Relaxed structures: F-43m LiZnP(110) on P42/mnm SnO2(110)

3 cells of LiZnP(110) on 3 of SnO2(110), with [1-1-2] along [1-10]; the film is strained by −2.4% and −3.6% in the plane and +1.4% along its normal. The learned potential PET-MAD placed the film on the substrate, for up to three pairs of terminations. DFT then relaxed up to 6 Å on each side of the interface, with the rest of the substrate held and the rest of the film rigid, and the same atoms of each slab alone.

The interface (33 Li, 72 O, 33 P, 36 Sn and 33 Zn atoms), relaxed in r2SCAN+rVV10:
207
Lattice="0 6.7203 0 -9.6145 0 0 0 0 56" pbc="T T F"
O -6.411 0 7.262
O -3.206 0 7.262
O -0.001 0 7.262
O -8.012 2.111 8.435
O -4.807 2.111 8.435
O -1.602 2.111 8.435
O -8.013 4.6 8.432
O -4.808 4.6 8.432
O -1.603 4.6 8.432
Sn -8.012 6.716 8.427
Sn -4.808 6.716 8.427
Sn -1.603 6.716 8.427
Sn -6.411 3.356 8.697
Sn -3.206 3.356 8.697
Sn -0.001 3.356 8.697
O -9.613 6.716 9.875
O -6.408 6.716 9.875
O -3.203 6.716 9.875
O -6.41 3.359 10.69
O -3.205 3.359 10.69
O -0.001 3.359 10.69
Sn -6.41 6.718 11.921
Sn -3.205 6.718 11.921
Sn 0 6.718 11.921
O -8.012 1.313 11.968
O -4.807 1.313 11.968
O -1.602 1.313 11.968
Sn -8.012 3.358 12.01
Sn -4.808 3.358 12.01
Sn -1.603 3.358 12.01
O -8.012 5.403 11.969
O -4.807 5.403 11.969
O -1.603 5.403 11.969
O -6.41 3.36 13.267
O -3.205 3.36 13.267
O 0 3.36 13.267
O -6.41 0 14.015
O -3.205 0 14.015
O 0 0 14.015
Sn -8.012 0 15.321
Sn -4.807 0 15.321
Sn -1.602 0 15.321
O -8.012 2.054 15.321
O -4.807 2.054 15.321
O -1.602 2.054 15.321
Sn -6.41 3.36 15.321
Sn -3.205 3.36 15.321
Sn 0 3.36 15.321
O -8.012 4.666 15.321
O -4.807 4.666 15.321
O -1.602 4.666 15.321
O -6.41 0 16.627
O -3.205 0 16.627
O 0 0 16.627
O -6.41 3.36 17.375
O -3.205 3.36 17.375
O 0 3.36 17.375
Sn -6.41 0 18.681
Sn -3.205 0 18.681
Sn 0 0 18.681
O -8.012 1.306 18.681
O -4.807 1.306 18.681
O -1.602 1.306 18.681
Sn -8.012 3.36 18.681
Sn -4.807 3.36 18.681
Sn -1.602 3.36 18.681
O -8.012 5.414 18.681
O -4.807 5.414 18.681
O -1.602 5.414 18.681
O -6.41 3.36 19.987
O -3.205 3.36 19.987
O 0 3.36 19.987
O -6.41 0 20.735
O -3.205 0 20.735
O 0 0 20.735
Sn -4.802 0.01 22.026
O -8.01 2.062 22.047
O -4.793 2.06 22.003
Sn -9.612 3.361 22.026
Sn -6.396 3.356 22.004
Sn -3.212 3.382 22.014
O -4.817 4.678 22
O -1.592 4.666 22.035
Sn -8.021 0.002 22.058
Sn -1.598 0.003 22.084
O -1.611 2.065 22.078
O -8.004 4.664 22.07
O -6.394 0.051 23.345
O -9.601 0.02 23.399
O -3.231 6.667 23.361
O -6.329 3.352 24.037
O -9.596 3.37 24.091
O -3.268 3.436 24.053
O -1.665 1.299 25.249
O -4.746 1.343 25.324
Sn -1.654 3.294 25.286
Sn -7.929 3.497 25.259
O -1.627 5.305 25.278
O -7.929 5.508 25.303
Sn -6.403 0.165 25.382
Sn -4.79 3.383 25.404
Sn -3.182 6.666 25.439
O -7.972 1.463 25.493
Sn -0.034 6.692 25.528
O -4.853 5.475 25.569
O -6.392 3.744 26.647
O -9.578 3.215 26.71
O -3.2 3.189 26.737
Li -8.551 1.51 27.484
Li -5.316 5.323 27.625
Zn -0.516 6.172 28.148
P -2.899 6.319 28.065
P -6.133 1.178 28.193
P -9.353 3.94 28.244
Li -2.341 3.992 28.163
Zn -3.833 1.714 28.262
Zn -7.042 3.378 28.508
Zn -0.557 2.701 30.142
Zn -6.934 0.325 30.197
P -9.334 0.472 30.159
Li -2.139 0.521 30.171
P -2.959 2.792 30.223
P -6.135 4.782 30.205
Zn -3.784 5.038 30.162
Li -5.339 2.496 30.254
Li -8.5 4.978 30.318
Li -8.571 1.524 32.205
Zn -3.757 1.599 32.243
Zn -6.938 3.741 32.248
P -9.363 3.795 32.212
Li -5.36 5.947 32.232
P -2.953 6.08 32.199
Zn -0.548 6.072 32.19
P -6.161 1.483 32.254
Li -2.157 3.813 32.251
P -9.364 0.424 34.266
Zn -6.958 0.438 34.266
Li -2.161 0.401 34.266
Li -5.366 2.641 34.266
P -2.954 2.664 34.266
Zn -0.548 2.678 34.266
Li -8.571 4.881 34.266
P -6.159 4.904 34.266
Zn -3.753 4.918 34.266
Li -8.571 1.521 36.305
P -6.159 1.544 36.305
Zn -3.753 1.558 36.305
P -9.364 3.784 36.305
Zn -6.958 3.798 36.305
Li -2.161 3.761 36.305
Li -5.366 6.001 36.305
P -2.954 6.024 36.305
Zn -0.548 6.038 36.305
P -9.364 0.424 38.345
Zn -6.958 0.438 38.345
Li -2.161 0.401 38.345
Li -5.366 2.641 38.345
P -2.954 2.664 38.345
Zn -0.548 2.678 38.345
Li -8.571 4.881 38.345
P -6.159 4.904 38.345
Zn -3.753 4.918 38.345
Li -8.571 1.521 40.384
P -6.159 1.544 40.384
Zn -3.753 1.558 40.384
P -9.364 3.784 40.384
Zn -6.958 3.798 40.384
Li -2.161 3.761 40.384
Li -5.366 6.001 40.384
P -2.954 6.024 40.384
Zn -0.548 6.038 40.384
P -9.364 0.424 42.424
Zn -6.958 0.438 42.424
Li -2.161 0.401 42.424
Li -5.366 2.641 42.424
P -2.954 2.664 42.424
Zn -0.548 2.678 42.424
Li -8.571 4.881 42.424
P -6.159 4.904 42.424
Zn -3.753 4.918 42.424
P -6.163 1.538 44.442
Zn -3.759 1.551 44.444
P -9.368 3.778 44.442
Zn -6.964 3.791 44.444
P -2.958 6.018 44.442
Zn -0.554 6.031 44.444
Li -8.575 1.511 44.453
Li -2.165 3.751 44.453
Li -5.37 5.992 44.453
Li -2.143 0.431 46.427
Li -5.348 2.671 46.427
Li -8.553 4.911 46.427
P -9.346 0.453 46.511
Zn -6.931 0.478 46.532
P -2.936 2.693 46.511
Zn -0.521 2.718 46.532
P -6.141 4.934 46.511
Zn -3.726 4.958 46.532
Zn -3.943 1.287 48.113
Zn -7.148 3.527 48.113
Zn -0.739 5.768 48.113
P -6.175 1.512 48.586
P -9.38 3.752 48.586
P -2.97 5.992 48.586
Li -8.621 1.425 48.772
Li -2.212 3.665 48.772
Li -5.417 5.905 48.772

The strained slab of F-43m LiZnP(110) alone (33 Li, 33 P and 33 Zn atoms), relaxed in r2SCAN+rVV10:
99
Lattice="0 6.7203 0 -9.6145 0 0 0 0 34.56" pbc="T T F"
Li -8.608 1.434 6.816
Li -2.198 3.674 6.815
Li -5.403 5.913 6.816
P -6.149 1.536 7.016
P -9.353 3.776 7.016
P -2.944 6.016 7.016
Zn -3.921 1.306 7.513
Zn -7.125 3.546 7.513
Zn -0.716 5.786 7.513
P -9.325 0.475 9.113
Zn -6.911 0.498 9.073
P -2.915 2.716 9.113
Zn -0.501 2.739 9.072
P -6.12 4.955 9.113
Zn -3.706 4.979 9.072
Li -2.124 0.448 9.181
Li -5.329 2.688 9.181
Li -8.534 4.928 9.181
Li -8.549 1.539 11.165
P -6.137 1.567 11.174
Zn -3.732 1.579 11.18
P -9.342 3.807 11.174
Zn -6.937 3.819 11.18
Li -2.139 3.779 11.164
Li -5.344 6.019 11.165
P -2.932 6.047 11.174
Zn -0.527 6.059 11.18
Li -2.136 0.429 13.203
P -9.338 0.452 13.203
Zn -6.932 0.466 13.203
Li -5.341 2.669 13.203
P -2.929 2.692 13.203
Zn -0.523 2.706 13.203
Li -8.546 4.909 13.203
P -6.133 4.932 13.203
Zn -3.728 4.946 13.203
Li -8.546 1.549 15.243
P -6.133 1.572 15.242
Zn -3.728 1.586 15.242
P -9.338 3.812 15.242
Zn -6.932 3.826 15.242
Li -2.136 3.789 15.243
Li -5.341 6.029 15.243
P -2.929 6.052 15.242
Zn -0.523 6.066 15.242
Li -2.136 0.429 17.282
P -9.338 0.452 17.282
Zn -6.932 0.466 17.282
Li -5.341 2.669 17.282
P -2.929 2.692 17.282
Zn -0.523 2.706 17.282
Li -8.546 4.909 17.282
P -6.133 4.932 17.282
Zn -3.728 4.946 17.282
Li -8.546 1.549 19.322
P -6.133 1.572 19.322
Zn -3.728 1.586 19.322
P -9.338 3.812 19.322
Zn -6.932 3.826 19.322
Li -2.136 3.789 19.322
Li -5.341 6.029 19.322
P -2.929 6.052 19.322
Zn -0.523 6.066 19.322
Li -2.136 0.429 21.361
P -9.338 0.452 21.361
Zn -6.932 0.466 21.361
Li -5.341 2.669 21.361
P -2.929 2.692 21.361
Zn -0.523 2.706 21.361
Li -8.546 4.909 21.361
P -6.133 4.932 21.361
Zn -3.728 4.946 21.361
Li -8.549 1.539 23.39
P -6.138 1.566 23.379
Zn -3.733 1.578 23.381
P -9.343 3.806 23.379
Zn -6.938 3.818 23.381
Li -2.14 3.779 23.39
Li -5.344 6.019 23.39
P -2.933 6.046 23.379
Zn -0.528 6.058 23.381
P -9.32 0.481 25.449
Li -2.118 0.458 25.364
Li -5.323 2.699 25.364
P -2.911 2.721 25.449
Li -8.527 4.939 25.364
P -6.115 4.961 25.449
Zn -6.906 0.505 25.469
Zn -0.496 2.746 25.469
Zn -3.701 4.986 25.469
Zn -3.918 1.315 27.051
Zn -7.123 3.555 27.051
Zn -0.713 5.795 27.051
P -6.149 1.539 27.523
P -9.354 3.779 27.523
P -2.944 6.019 27.523
Li -8.596 1.453 27.709
Li -2.186 3.693 27.709
Li -5.391 5.933 27.709
